Relaxed structures from a DFT study of these cases:
- Al on In's site with added H near the interface of amorphous Al2O3 on amorphous In3GaZn2O8
- Al on In's site near the interface of amorphous Al2O3 on amorphous In3GaZn2O8

They can include metastable forms and reference structures, such as a clean host or a free molecule. Learned potentials proposed many of the starting structures, and made any amorphous part.

A periodic cell (Al53Ga10HIn29O158Zn20, charge +1), relaxed in r2SCAN:
271
Lattice="11 0 0 0 11 0 0 0 26.1985" pbc="T T T"
O 7.539 9.482 0.248
O 0.33 10.071 0.213
In 8.242 3.525 0.401
In 2.554 3.761 0.649
O 5.545 7.163 0.623
Zn 6.937 0.241 0.83
Zn 3.589 0.351 0.777
O 9.212 5.194 1.026
Ga 5.729 5.275 1.059
In 3.471 7.466 1.113
In 9.394 9.119 1.087
O 5.971 3.2 1.16
O 1.318 7.737 1.167
O 3.851 5.229 1.428
In 0.081 6.037 1.42
Zn 0.049 2.439 1.628
O 9.182 2.251 1.719
O 3.266 9.689 1.747
O 3.285 2.049 1.916
Zn 1.33 9.723 1.965
O 1.031 3.998 2.28
O 5.844 0.123 2.447
O 9.432 7.505 2.417
O 0.857 0.807 2.572
O 8.837 10.538 2.575
Zn 8.441 5.748 2.726
In 5.322 2.135 2.805
O 6.508 5.643 2.78
O 3.939 7.279 3.178
Zn 4.119 5.204 3.43
Ga 10.31 0.122 3.505
Ga 2.331 1.562 3.477
Zn 8.864 2.755 3.536
O 0.557 6.527 3.626
O 0.22 9.459 3.63
In 4.28 9.485 3.575
O 7.155 1.996 3.949
O 9.424 4.53 4.035
Ga 10.181 7.75 4.124
O 4.695 3.538 4.22
In 7.256 10.723 4.16
O 3.553 0.407 4.287
In 0.631 4.456 4.33
Zn 2.302 7.14 4.282
O 6.136 8.95 4.254
O 10.032 1.526 4.616
In 6.389 6.906 4.596
O 2.642 5.311 4.838
O 1.761 2.598 4.894
O 8.524 7.149 5.024
O 2.924 8.744 5.211
Zn 1.157 9.517 5.364
In 6.314 2.916 5.633
O 8.829 10.195 5.587
O 6.828 5.027 5.735
O 10.835 8.118 5.908
O 6.338 0.541 5.998
Zn 4.304 0.553 6.059
In 8.943 5.034 6.075
In 3.134 3.905 6.191
O 0.092 4.86 6.336
O 5.116 6.936 6.285
In 9.137 1.08 6.481
Zn 1.171 1.597 6.517
O 4.525 2.427 6.652
O 8.123 2.99 6.785
In 8.865 8.44 6.838
O 1.205 10.668 6.86
Zn 0.382 6.59 7.082
In 3.841 8.282 7.103
Zn 5.818 5.503 7.367
O 10.62 1.945 7.549
O 4.294 10.332 7.619
O 2.113 2.859 7.735
O 9.346 6.469 7.676
O 1.762 7.782 7.899
O 7.131 8.783 7.953
In 6.415 10.801 8.004
O 4.138 4.763 8.162
Ga 0.905 9.486 8.205
O 8.334 0.582 8.399
In 3.987 2.609 8.73
O 10.147 9.19 8.794
In 7.751 2.807 8.879
O 5.925 1.725 8.957
O 6.785 4.894 9.002
In 0.37 3.077 9.068
O 4.327 8.037 9.198
Zn 8.626 5.623 9.26
O 9.438 3.885 9.702
In 6.494 8.143 9.818
O 1.787 9.715 9.826
In 3.927 10.136 9.837
Zn 2.288 7.585 9.877
O 3.257 1.117 10.022
In 4.772 5.271 10.141
In 9.281 0.108 10.164
Ga 10.111 8.065 10.326
O 6.027 10.162 10.289
O 10.831 1.429 10.412
O 1.853 3.782 10.373
O 8.435 7.232 10.414
Zn 1.466 0.502 10.622
O 0.511 6.934 10.601
O 4.632 3.292 10.767
O 7.946 1.696 10.89
Zn 5.948 1.679 10.953
O 3.238 6.492 11.243
O 5.832 6.686 11.261
O 9.863 9.541 11.508
Ga 2.989 2.762 11.571
In 9.254 2.97 11.846
In 1.417 5.338 11.794
O 3.64 9.265 11.907
Zn 7.765 6.409 12.134
Al 4.448 7.585 12.213
O 2.111 1.278 12.322
O 10.85 4.051 12.425
O 7.912 4.551 12.564
O 5.285 1.165 12.684
Zn 5.54 10.304 12.734
O 2.872 4.103 12.845
O 5.837 8.463 12.951
O 10.024 1.406 13.287
Ga 9.896 8.992 13.285
O 8.598 7.659 13.424
In 2.396 9.509 13.517
Ga 0.834 1.448 13.598
H 2.901 6.589 13.74
O 0.614 8.361 13.705
O 3.539 7.315 13.823
O 0.969 5.698 14.018
Ga 5.928 1.951 14.207
O 5.667 3.804 14.228
Al 7.49 4.192 14.241
Al 10.998 4.245 14.152
O 7.722 2.4 14.438
Zn 3.833 4.295 14.41
O 1.319 10.941 14.549
In 7.072 8.504 14.604
O 0.952 2.885 14.732
O 6.449 10.522 14.65
O 9.439 9.931 14.822
O 9.46 4.509 14.986
Al 0.684 7.107 14.968
In 9.15 1.068 15.203
O 7.255 5.676 15.327
O 3.061 9.303 15.539
O 10.149 7.252 15.839
O 5.268 1.538 15.943
O 4.034 5.75 15.89
Al 8.943 5.934 15.933
Al 3.664 7.612 15.907
O 5.59 7.658 15.96
O 1.933 6.898 16.162
Al 1.859 10.48 16.23
Al 6.191 0.047 16.302
O 3.028 3.506 16.266
Al 9.739 8.971 16.313
Al 5.757 5.825 16.385
Al 1.227 2.624 16.506
O 8.049 8.478 16.612
O 10.395 2.058 16.683
Al 2.366 5.184 16.674
O 7.868 0.377 16.811
O 2.067 1.113 16.838
O 0.307 9.681 16.9
Al 4.555 2.839 16.956
O 0.653 4.327 16.995
O 5.735 4.163 17.215
Al 9.773 3.571 17.39
O 5.489 9.828 17.37
O 8.876 5.146 17.511
Al 6.527 8.256 17.499
O 8.04 2.873 17.834
O 3.832 7.758 17.854
O 6.611 6.398 17.958
Al 7.259 4.443 18.117
O 2.605 10.223 18.131
Al 7.92 1.219 18.361
O 4.2 2.019 18.449
O 2.537 5.314 18.426
Al 4.105 9.402 18.371
Al 0.831 9.617 18.642
Al 2.535 1.116 18.686
O 1.43 2.58 18.745
Al 2.698 6.963 18.959
Al 1.102 4.38 19.078
O 6.462 0.599 19.163
O 10.209 3.502 19.174
O 1.321 8.007 19.155
O 6.803 8.547 19.248
O 10.142 9.107 19.248
O 9.339 0.885 19.369
O 0.03 5.766 19.435
O 0.824 0.215 19.513
Al 10.894 1.852 19.512
Al 7.197 6.811 19.695
O 7.492 4.755 19.867
Al 10.652 7.452 19.904
Al 5.064 1.553 19.968
Al 9.426 5.051 19.957
O 8.912 6.824 20.024
O 4.516 9.37 20.145
Al 6.366 10.002 20.305
Al 9.46 10.351 20.263
O 3.337 0.874 20.381
O 3.418 6.791 20.551
O 1.826 4.316 20.885
O 5.914 6.405 20.872
O 5.896 2.85 20.962
O 7.958 10.225 21.078
O 0.447 1.908 21.243
Al 6.11 4.651 21.328
Al 4.811 7.774 21.317
Al 0.954 0.196 21.445
O 5.549 0.383 21.388
O 2.066 9.827 21.538
Al 3.78 10.494 21.492
O 9.819 4.647 21.634
Al 2.921 5.505 21.644
O 0.132 7.444 21.618
O 10.412 10.408 21.72
O 6.151 8.806 21.969
Al 1.353 3.104 22.083
O 4.34 4.585 22.207
Al 6.482 1.697 22.308
Al 1.678 8.165 22.395
Al 0.086 5.771 22.532
O 3.602 8.282 22.591
O 8.146 2.294 22.691
Al 7.535 9.588 22.672
O 7.159 4.861 22.831
O 1.863 6.31 22.802
O 2.743 2.417 22.998
Al 8.791 4.09 22.974
O 0.618 4.051 23.329
O 3.959 10.921 23.301
O 0.992 0.424 23.42
Al 10.438 10.016 23.426
Al 4.115 3.41 23.52
O 8.962 8.914 23.477
O 7.003 0.094 23.576
O 5.561 2.397 23.691
O 9.799 5.9 23.777
Al 2.623 0.865 23.88
O 0.721 8.812 23.864
O 4.972 6.436 24.074
Al 6.521 5.764 24.24
Al 4.108 7.903 24.223
Al 8.51 1.5 24.267
Al 9.217 7.39 24.428
Al 5.384 10.803 24.365
O 9.811 0.33 24.567
O 9.315 3.365 24.602
O 7.519 7.122 24.845
O 5.35 9.097 24.824
Al 0.045 3.854 24.964
O 3.978 3.394 25.302
Al 0.503 0.612 25.372
O 2.782 8.042 25.356
O 2.321 0.618 25.556
Al 5.658 2.591 25.602
O 6.561 4.607 25.581
Al 0.987 8.41 25.632
O 7.434 1.788 25.664
O 5.161 0.768 25.842
O 10.232 7.771 25.814
Al 6.516 8.215 25.836
O 0.433 2.337 25.865
O 0.989 4.96 25.97

A periodic cell (Al53Ga10HIn29O158Zn20, charge +1), relaxed in r2SCAN:
271
Lattice="11 0 0 0 11 0 0 0 26.1985" pbc="T T T"
O 7.537 9.478 0.248
O 0.329 10.071 0.211
In 8.242 3.518 0.392
O 5.546 7.156 0.631
In 2.55 3.748 0.652
Zn 6.934 0.239 0.825
Zn 3.587 0.345 0.773
O 9.214 5.184 1.018
Ga 5.725 5.265 1.06
In 3.47 7.458 1.11
In 9.396 9.127 1.078
O 5.964 3.189 1.162
O 1.319 7.737 1.166
O 3.847 5.219 1.431
In 0.078 6.037 1.403
Zn 0.045 2.413 1.628
O 9.176 2.239 1.709
O 3.266 9.684 1.744
O 3.283 2.037 1.921
Zn 1.329 9.729 1.962
O 1.033 3.969 2.278
O 5.845 0.114 2.446
O 9.434 7.5 2.394
O 0.855 0.791 2.587
O 8.838 10.536 2.573
Zn 8.443 5.743 2.715
In 5.316 2.126 2.807
O 6.512 5.631 2.776
O 3.946 7.271 3.174
Zn 4.111 5.193 3.432
Ga 10.3 0.106 3.529
Ga 2.331 1.55 3.484
Zn 8.857 2.75 3.52
O 0.56 6.507 3.603
O 0.22 9.445 3.625
In 4.283 9.481 3.567
O 7.152 1.991 3.95
O 9.425 4.521 4.023
Ga 10.194 7.737 4.093
O 4.695 3.531 4.227
In 7.255 10.72 4.152
O 3.568 0.404 4.288
In 0.632 4.436 4.319
Zn 2.3 7.126 4.263
O 6.134 8.948 4.265
O 10.041 1.543 4.61
In 6.385 6.898 4.576
O 2.632 5.297 4.836
O 1.767 2.583 4.907
O 8.53 7.136 4.99
O 2.905 8.739 5.186
Zn 1.147 9.517 5.365
O 8.871 10.209 5.541
In 6.312 2.913 5.633
O 6.836 5.024 5.73
O 10.845 8.097 5.883
O 6.358 0.535 6.006
Zn 4.319 0.541 6.062
In 8.947 5.03 6.057
In 3.134 3.895 6.196
O 5.065 6.886 6.226
O 0.092 4.845 6.323
In 9.141 1.091 6.468
Zn 1.166 1.596 6.532
O 4.53 2.413 6.661
O 8.118 2.995 6.792
In 8.887 8.434 6.775
O 1.198 10.663 6.867
Zn 0.385 6.575 7.065
In 3.829 8.259 7.058
Zn 5.802 5.499 7.344
O 10.614 1.952 7.563
O 4.301 10.29 7.598
O 9.361 6.469 7.658
O 2.117 2.846 7.753
O 7.123 8.729 7.811
O 1.748 7.777 7.887
In 6.428 10.767 8.001
O 4.131 4.749 8.148
Ga 0.92 9.491 8.222
O 8.34 0.567 8.375
In 3.994 2.597 8.74
O 10.155 9.203 8.8
In 7.763 2.782 8.876
O 5.939 1.725 8.981
O 6.758 4.993 9.012
In 0.386 3.076 9.089
O 4.334 7.939 9.134
Zn 8.649 5.603 9.225
In 6.479 8.008 9.633
O 9.426 3.866 9.697
Zn 2.243 7.554 9.842
O 1.826 9.68 9.843
In 3.975 10.084 9.819
O 3.314 1.062 9.998
In 9.304 0.089 10.127
In 4.723 5.321 10.124
O 6.088 10.039 10.143
Ga 10.095 8.066 10.319
O 10.862 1.397 10.407
O 1.85 3.843 10.382
O 8.419 7.222 10.385
Zn 1.53 0.506 10.628
O 0.474 6.918 10.601
O 4.612 3.331 10.763
O 7.952 1.663 10.885
Zn 5.942 1.722 10.97
O 3.207 6.552 11.234
O 5.811 6.721 11.304
O 9.852 9.537 11.5
Ga 2.975 2.848 11.6
In 9.274 2.909 11.842
In 1.398 5.391 11.862
O 3.768 9.358 11.962
Zn 7.823 6.335 12.078
O 2.12 1.356 12.304
Al 4.404 7.579 12.251
H 6.728 8.522 12.251
O 10.876 3.966 12.413
O 7.963 4.524 12.555
O 5.269 1.277 12.71
O 2.878 4.184 12.858
O 5.997 8.561 12.877
Zn 5.301 10.418 12.949
O 10.03 1.361 13.312
O 8.531 7.715 13.346
Ga 9.893 9.007 13.277
Ga 0.857 1.413 13.604
In 2.429 9.339 13.582
O 0.579 8.331 13.696
O 3.664 7.468 13.863
O 0.847 5.667 13.995
Al 10.969 4.181 14.143
Ga 5.874 2.114 14.218
O 5.708 3.954 14.205
Zn 3.938 4.705 14.248
Al 7.559 4.23 14.253
O 7.696 2.421 14.44
O 1.357 10.886 14.506
O 0.934 2.848 14.747
In 7.167 8.542 14.717
O 6.29 10.448 14.69
O 9.375 9.9 14.833
Al 0.684 7.069 14.947
O 9.432 4.477 14.98
In 9.137 1.095 15.22
O 7.301 5.721 15.344
O 3.079 9.325 15.616
O 10.142 7.246 15.829
Al 3.692 7.607 15.778
O 5.229 1.598 15.917
O 4.077 5.764 15.898
Al 8.979 5.903 15.969
O 5.643 7.68 15.965
O 1.947 6.877 16.117
Al 1.857 10.488 16.223
Al 6.112 0.087 16.311
O 2.98 3.526 16.323
Al 9.76 8.963 16.34
Al 5.796 5.848 16.406
Al 1.245 2.639 16.522
O 10.386 2.043 16.704
Al 2.367 5.189 16.672
O 8.077 8.515 16.7
O 7.805 0.409 16.775
O 2.062 1.111 16.835
O 0.31 9.689 16.899
Al 4.515 2.887 16.958
O 0.61 4.327 17.011
O 5.744 4.176 17.218
Al 9.783 3.554 17.426
O 5.481 9.849 17.401
O 8.884 5.13 17.538
Al 6.52 8.276 17.537
O 3.857 7.743 17.85
O 8.039 2.867 17.851
O 6.626 6.408 17.977
Al 7.259 4.433 18.139
O 2.596 10.232 18.159
Al 7.908 1.21 18.352
O 4.204 2.021 18.441
O 2.523 5.32 18.424
Al 4.086 9.388 18.365
Al 0.839 9.617 18.649
Al 2.537 1.116 18.685
O 1.423 2.575 18.744
Al 2.714 6.966 18.949
Al 1.099 4.379 19.082
O 1.324 8 19.146
O 6.46 0.602 19.171
O 10.203 3.49 19.204
O 10.146 9.099 19.245
O 6.799 8.55 19.279
O 9.331 0.866 19.353
O 0.024 5.76 19.443
O 0.811 0.21 19.526
Al 10.889 1.841 19.519
Al 7.2 6.814 19.714
O 7.491 4.755 19.884
Al 10.657 7.447 19.907
Al 5.06 1.558 19.965
Al 9.424 5.048 19.972
O 8.914 6.824 20.039
O 4.508 9.371 20.149
Al 6.357 10.009 20.315
Al 9.457 10.341 20.261
O 3.335 0.884 20.382
O 3.417 6.788 20.55
O 1.828 4.31 20.884
O 5.913 6.408 20.886
O 5.889 2.854 20.963
O 7.955 10.225 21.083
O 0.441 1.903 21.251
Al 6.105 4.653 21.337
Al 4.805 7.78 21.314
O 5.544 0.388 21.391
Al 0.946 0.192 21.451
O 2.065 9.828 21.543
Al 3.775 10.501 21.487
O 9.817 4.646 21.647
Al 2.919 5.504 21.643
O 0.135 7.443 21.621
O 10.406 10.4 21.722
O 6.14 8.812 21.981
Al 1.353 3.101 22.084
O 4.337 4.585 22.212
Al 6.475 1.701 22.306
Al 1.68 8.161 22.398
Al 0.086 5.768 22.539
O 3.597 8.27 22.594
O 8.141 2.287 22.69
Al 7.533 9.584 22.674
O 7.157 4.856 22.838
O 1.862 6.304 22.805
O 2.742 2.412 22.998
Al 8.786 4.078 22.976
O 0.621 4.046 23.333
O 3.957 10.915 23.3
O 0.988 0.421 23.424
Al 10.432 10.005 23.427
Al 4.11 3.409 23.523
O 8.958 8.905 23.479
O 7.005 0.09 23.582
O 5.557 2.397 23.693
O 9.806 5.896 23.789
Al 2.622 0.86 23.88
O 0.721 8.809 23.866
O 4.969 6.427 24.09
Al 6.519 5.758 24.247
Al 4.107 7.896 24.224
Al 8.496 1.481 24.262
Al 9.215 7.384 24.433
Al 5.382 10.794 24.363
O 9.805 0.32 24.566
O 9.313 3.357 24.601
O 5.347 9.089 24.828
O 7.518 7.114 24.852
Al 0.042 3.85 24.964
O 3.973 3.387 25.305
Al 0.5 0.609 25.364
O 2.781 8.039 25.356
O 2.318 0.616 25.556
Al 5.653 2.584 25.602
O 6.559 4.599 25.586
Al 0.989 8.409 25.632
O 7.428 1.782 25.662
O 5.157 0.761 25.84
O 10.234 7.77 25.814
Al 6.513 8.209 25.84
O 0.43 2.331 25.864
O 0.99 4.954 25.97

A periodic cell (Al53Ga10HIn29O158Zn20, charge +1), relaxed in r2SCAN:
271
Lattice="11 0 0 0 11 0 0 0 26.1985" pbc="T T T"
O 0.363 10.119 0.207
In 8.301 3.508 0.316
O 7.535 9.457 0.256
In 2.546 3.76 0.614
O 5.576 7.122 0.619
Zn 6.895 0.206 0.829
Zn 3.567 0.369 0.772
O 9.247 5.183 1.008
Ga 5.741 5.234 1.057
In 3.499 7.457 1.107
In 9.401 9.151 1.102
O 5.965 3.182 1.152
O 1.349 7.767 1.184
O 3.858 5.214 1.425
In 0.099 6.068 1.413
Zn 0.05 2.482 1.579
O 9.185 2.258 1.7
O 3.283 9.699 1.738
O 3.29 2.061 1.918
Zn 1.345 9.748 1.956
O 1.046 4.005 2.284
O 9.429 7.514 2.422
O 5.833 0.112 2.466
O 0.859 0.84 2.551
O 8.838 10.558 2.579
Zn 8.45 5.742 2.688
In 5.323 2.135 2.798
O 6.522 5.619 2.781
O 3.965 7.279 3.175
Zn 4.106 5.187 3.416
Ga 10.325 0.16 3.475
Ga 2.324 1.587 3.471
Zn 8.86 2.776 3.504
O 0.567 6.54 3.627
O 0.22 9.485 3.624
In 4.296 9.5 3.564
O 7.163 2.003 3.935
O 9.429 4.54 4.028
Ga 10.189 7.759 4.117
In 7.263 10.726 4.15
O 4.69 3.529 4.224
O 3.514 0.402 4.291
In 0.634 4.461 4.322
Zn 2.319 7.144 4.265
O 6.143 8.95 4.266
O 10.039 1.55 4.603
In 6.384 6.899 4.577
O 2.646 5.315 4.838
O 1.764 2.604 4.911
O 8.529 7.154 5.027
O 2.935 8.744 5.204
Zn 1.173 9.533 5.341
In 6.316 2.924 5.614
O 8.806 10.217 5.609
O 6.831 5.027 5.731
O 6.294 0.552 5.947
O 10.847 8.135 5.906
Zn 4.265 0.571 6.054
In 8.944 5.05 6.061
In 3.135 3.913 6.2
O 0.094 4.858 6.333
O 5.12 6.927 6.285
In 9.169 1.107 6.465
Zn 1.188 1.599 6.536
O 4.536 2.437 6.666
O 8.127 2.988 6.777
In 8.87 8.438 6.814
O 1.252 10.665 6.855
Zn 0.387 6.594 7.071
In 3.85 8.285 7.086
Zn 5.822 5.496 7.369
O 10.646 1.886 7.607
O 4.316 10.334 7.625
O 9.361 6.475 7.677
O 2.119 2.867 7.75
O 1.773 7.787 7.905
O 7.133 8.764 7.922
In 6.434 10.791 7.904
O 4.131 4.767 8.162
Ga 0.909 9.492 8.194
O 8.321 0.583 8.367
In 3.997 2.595 8.738
O 10.143 9.218 8.792
In 7.734 2.791 8.865
O 5.923 1.696 9.015
O 6.788 4.923 8.994
In 0.39 3.099 9.089
Zn 8.662 5.582 9.249
O 4.387 8.068 9.18
O 9.425 3.838 9.687
In 6.508 7.945 9.72
O 1.763 9.702 9.838
In 3.904 10.115 9.835
Zn 2.21 7.602 9.888
O 3.269 1.078 9.981
In 9.374 0.106 10.072
In 4.635 5.326 10.148
O 6.128 10.052 10.155
Ga 10.074 8.075 10.328
O 10.865 1.442 10.432
O 1.853 3.888 10.37
O 8.426 7.192 10.398
O 0.453 6.931 10.596
Zn 1.507 0.511 10.659
O 4.579 3.336 10.775
H 6.622 10.578 10.796
O 7.935 1.627 10.893
Zn 5.952 1.928 11.045
O 3.2 6.593 11.229
O 5.801 6.643 11.285
O 9.812 9.545 11.492
Ga 2.921 2.873 11.601
In 9.263 2.909 11.845
In 1.391 5.435 11.882
O 3.713 9.372 11.909
Zn 7.754 6.384 12.14
O 2.111 1.373 12.31
Al 4.469 7.635 12.291
O 10.872 3.984 12.389
O 7.921 4.512 12.526
O 5.316 1.201 12.703
O 2.873 4.213 12.843
O 5.967 8.543 12.82
Zn 5.359 10.336 12.998
O 10.026 1.388 13.308
Ga 9.878 8.987 13.275
O 8.612 7.623 13.418
Ga 0.847 1.417 13.616
In 2.427 9.335 13.571
O 0.578 8.327 13.682
O 3.601 7.463 13.853
O 0.841 5.665 14
Al 10.948 4.185 14.124
Ga 5.886 2.043 14.231
O 5.687 3.885 14.182
Al 7.535 4.206 14.233
Zn 3.937 4.667 14.253
O 7.698 2.403 14.444
O 1.357 10.889 14.498
In 7.072 8.476 14.587
O 0.924 2.862 14.745
O 6.364 10.468 14.71
O 9.415 9.926 14.811
O 9.408 4.49 14.94
Al 0.681 7.073 14.946
In 9.134 1.075 15.22
O 7.26 5.696 15.321
O 3.064 9.321 15.616
O 10.152 7.239 15.839
Al 3.672 7.597 15.76
O 5.241 1.571 15.939
O 4.061 5.745 15.884
Al 8.95 5.92 15.925
O 5.609 7.664 15.959
O 1.939 6.868 16.124
Al 1.837 10.478 16.215
Al 6.147 0.068 16.33
O 2.972 3.51 16.322
Al 9.735 8.957 16.299
Al 5.775 5.84 16.403
Al 1.229 2.634 16.52
O 8.049 8.489 16.613
O 10.375 2.05 16.703
Al 2.362 5.18 16.666
O 7.833 0.392 16.809
O 2.036 1.099 16.837
O 0.289 9.682 16.898
Al 4.512 2.871 16.954
O 0.606 4.318 17.034
O 5.731 4.168 17.22
Al 9.775 3.559 17.434
O 5.481 9.838 17.4
O 8.87 5.127 17.497
Al 6.525 8.271 17.497
O 3.848 7.734 17.845
O 8.033 2.865 17.864
O 6.626 6.399 17.967
Al 7.26 4.437 18.123
O 2.588 10.222 18.164
Al 7.913 1.21 18.37
O 4.188 2.004 18.436
O 2.521 5.312 18.42
Al 4.082 9.377 18.353
Al 0.825 9.604 18.641
Al 2.522 1.098 18.68
O 1.414 2.563 18.755
Al 2.708 6.96 18.937
Al 1.097 4.371 19.072
O 1.315 7.988 19.145
O 6.459 0.591 19.182
O 10.188 3.488 19.223
O 6.818 8.549 19.25
O 10.143 9.091 19.265
O 9.327 0.87 19.382
O 0.803 0.199 19.531
Al 10.885 1.838 19.526
O 0.022 5.742 19.482
Al 7.207 6.817 19.693
Al 5.044 1.534 19.946
O 7.495 4.743 19.878
Al 10.66 7.439 19.919
Al 9.422 5.041 20.015
O 8.914 6.816 20.055
O 4.519 9.361 20.145
Al 6.367 9.991 20.306
Al 9.463 10.336 20.274
O 3.336 0.86 20.383
O 3.428 6.784 20.533
O 5.879 2.844 20.933
O 1.849 4.296 20.866
O 5.921 6.402 20.867
O 7.959 10.208 21.094
O 0.443 1.898 21.259
Al 6.101 4.651 21.305
Al 4.81 7.769 21.295
Al 0.948 0.185 21.446
O 5.543 0.368 21.404
Al 3.774 10.474 21.494
Al 2.937 5.492 21.616
O 0.148 7.432 21.631
O 2.064 9.819 21.552
O 9.774 4.661 21.716
O 10.411 10.396 21.735
O 6.155 8.782 21.968
Al 1.384 3.089 22.07
O 4.352 4.574 22.192
Al 6.428 1.706 22.26
Al 1.696 8.151 22.4
Al 0.135 5.765 22.56
O 3.621 8.277 22.587
O 8.119 2.168 22.684
Al 7.557 9.517 22.667
O 7.156 4.794 22.815
O 1.915 6.311 22.788
Al 8.722 3.901 22.916
O 2.773 2.39 22.97
O 0.688 4.058 23.307
O 3.953 10.894 23.318
O 0.988 0.416 23.44
Al 10.466 9.992 23.438
Al 4.122 3.403 23.509
O 8.993 8.874 23.48
O 7.025 0 23.633
O 5.565 2.373 23.68
Al 2.625 0.863 23.881
O 0.748 8.799 23.878
O 10.075 5.954 23.953
O 5.011 6.409 24.071
Al 8.362 1.252 24.234
Al 6.556 5.724 24.23
Al 4.122 7.862 24.212
Al 5.372 10.75 24.377
Al 9.287 7.383 24.472
O 9.796 0.288 24.571
O 9.293 3.466 24.559
O 7.571 7.076 24.835
O 5.363 9.048 24.828
Al 10.998 4.026 24.911
O 3.992 3.391 25.288
Al 0.483 0.682 25.356
O 2.806 8.03 25.358
O 2.31 0.718 25.566
Al 5.664 2.581 25.598
O 6.576 4.567 25.571
Al 1.014 8.436 25.647
O 7.429 1.754 25.657
O 5.158 0.743 25.84
O 0.381 2.426 25.815
Al 6.545 8.168 25.823
O 10.248 7.829 25.875
O 1.03 5.013 25.977
